Relaxed point defects in Mn12In4B3 (Im-3m)

Each is one defect in a periodic cell, named by the atoms that it adds and removes. Nearby atoms may have rearranged, and its site needn't be the most stable one. Unless it was free, the lattice is the bulk crystal's, which may come from another functional.

One interstitial H atom (B3HIn4Mn12, net moment 40.4 μB), relaxed in r2SCAN with the lattice free:
20
Lattice="4.1177 4.1177 -4.1177 4.1177 4.1177 4.1177 4.1177 -4.1177 4.1177" pbc="T T T"
Mn 4.117 2.108 -0.059
Mn 6.176 4.167 -0.059
Mn 4.117 0.049 2
Mn 8.235 0.049 1.962
In 6.176 2.108 2
Mn 8.235 4.167 2
Mn 4.117 -2.048 4.059
B 4.117 0.049 4.059
Mn 6.176 0.049 4.059
B 8.235 0.049 4.059
Mn 4.117 2.146 4.059
Mn 8.235 2.108 4.059
Mn 6.139 4.167 4.059
B 8.235 4.167 4.059
Mn 10.332 4.167 4.059
In 6.176 -2.01 6.118
In 6.176 2.108 6.118
In 10.294 2.108 6.118
Mn 8.235 0.049 6.155
H 8.235 0.049 8.176
